Relaxed surfaces of Ti3SiC2 (P63/mmc)

Miller indices refer to the conventional cell with roughly a = 3.1 Å, c = 17.6 Å. A slab's termination, or an adsorbate's site, needn't be the most stable one. Unless it was free, the lattice is the bulk crystal's, which may come from another functional.

A (0001) slab (8 C, 4 Si and 12 Ti atoms), relaxed in r2SCAN with the first 14 atoms held:
24
Lattice="3.0674 0 0 0 5.3129 0 0 0 30.3453" pbc="T T F"
C 0 1.771 10.489
C 1.534 4.427 10.489
Ti 0 0 11.77
Ti 1.534 2.656 11.77
C 1.534 0.885 13.051
C 0 3.542 13.051
Ti 0 1.771 14.155
Ti 1.534 4.427 14.155
Si 0 0 16.19
Si 1.534 2.656 16.19
Ti 0 1.771 18.224
Ti 1.534 4.427 18.224
C 1.534 0.885 19.328
C 0 3.542 19.328
Si 1.534 3.241 7.29
Si 0 5.114 7.265
Ti 1.534 0.868 9.314
Ti 0 3.546 9.448
Ti 0 0 20.592
Ti 1.534 2.657 20.592
C 0 1.771 21.928
C 1.534 4.428 21.929
Ti 1.534 0.886 22.956
Ti 0 3.542 22.956

A (0001) slab with Cl added as an adsorbate (16 C, 1 Cl, 8 Si and 24 Ti atoms), relaxed in r2SCAN with the first 36 atoms held:
49
Lattice="3.0674 5.3129 0 -3.0674 5.3129 0 0 0 30.3453" pbc="T T F"
Si -1.534 3.241 6.04
Si 1.534 3.241 6.04
Si 0 5.114 6.015
Si 0 10.427 6.015
Ti -1.534 6.18 8.064
Ti 1.534 6.18 8.064
Ti 0 3.546 8.198
Ti 0 8.859 8.198
C 0 1.771 9.239
C -1.534 4.427 9.239
C 1.534 4.427 9.239
C 0 7.084 9.239
Ti 0 0 10.52
Ti -1.534 2.656 10.52
Ti 1.534 2.656 10.52
Ti 0 5.313 10.52
C 0 3.542 11.801
C -1.534 6.198 11.801
C 1.534 6.198 11.801
C 0 8.855 11.801
Ti 0 1.771 12.905
Ti -1.534 4.427 12.905
Ti 1.534 4.427 12.905
Ti 0 7.084 12.905
Si 0 0 14.94
Si -1.534 2.656 14.94
Si 1.534 2.656 14.94
Si 0 5.313 14.94
Ti 0 1.771 16.974
Ti -1.534 4.427 16.974
Ti 1.534 4.427 16.974
Ti 0 7.084 16.974
C 0 3.542 18.078
C -1.534 6.198 18.078
C 1.534 6.198 18.078
C 0 8.855 18.078
Ti 1.534 2.668 19.341
Ti 0.01 5.307 19.341
Ti 3.057 5.307 19.341
Ti -1.534 2.656 19.359
C 1.534 4.427 20.647
C -0.002 1.772 20.679
C -1.534 4.425 20.68
C 0.002 7.085 20.679
Ti 0.017 3.551 21.715
Ti -1.534 6.198 21.686
Ti 1.534 6.178 21.716
Ti -0.017 8.864 21.715
Cl -1.533 2.656 23.507

A (0001) slab with Cl added as an adsorbate (16 C, 1 Cl, 8 Si and 24 Ti atoms), relaxed in r2SCAN with the first 36 atoms held:
49
Lattice="3.0674 5.3129 0 -3.0674 5.3129 0 0 0 30.3453" pbc="T T F"
Si -1.534 3.241 6.04
Si 1.534 3.241 6.04
Si 0 5.114 6.015
Si 0 10.427 6.015
Ti -1.534 6.18 8.064
Ti 1.534 6.18 8.064
Ti 0 3.546 8.198
Ti 0 8.859 8.198
C 0 1.771 9.239
C -1.534 4.427 9.239
C 1.534 4.427 9.239
C 0 7.084 9.239
Ti 0 0 10.52
Ti -1.534 2.656 10.52
Ti 1.534 2.656 10.52
Ti 0 5.313 10.52
C 0 3.542 11.801
C -1.534 6.198 11.801
C 1.534 6.198 11.801
C 0 8.855 11.801
Ti 0 1.771 12.905
Ti -1.534 4.427 12.905
Ti 1.534 4.427 12.905
Ti 0 7.084 12.905
Si 0 0 14.94
Si -1.534 2.656 14.94
Si 1.534 2.656 14.94
Si 0 5.313 14.94
Ti 0 1.771 16.974
Ti -1.534 4.427 16.974
Ti 1.534 4.427 16.974
Ti 0 7.084 16.974
C 0 3.542 18.078
C -1.534 6.198 18.078
C 1.534 6.198 18.078
C 0 8.855 18.078
Ti 0 0.004 19.338
Ti -1.53 2.654 19.337
Ti 1.53 2.654 19.337
Ti 0 5.313 19.357
C 0 1.771 20.6
C -1.534 4.427 20.702
C 1.534 4.427 20.702
C 0 7.084 20.697
Ti 0 3.504 21.712
Ti -1.563 6.217 21.711
Ti 1.563 6.217 21.711
Ti 0 8.852 21.669
Cl 0 1.749 23.574
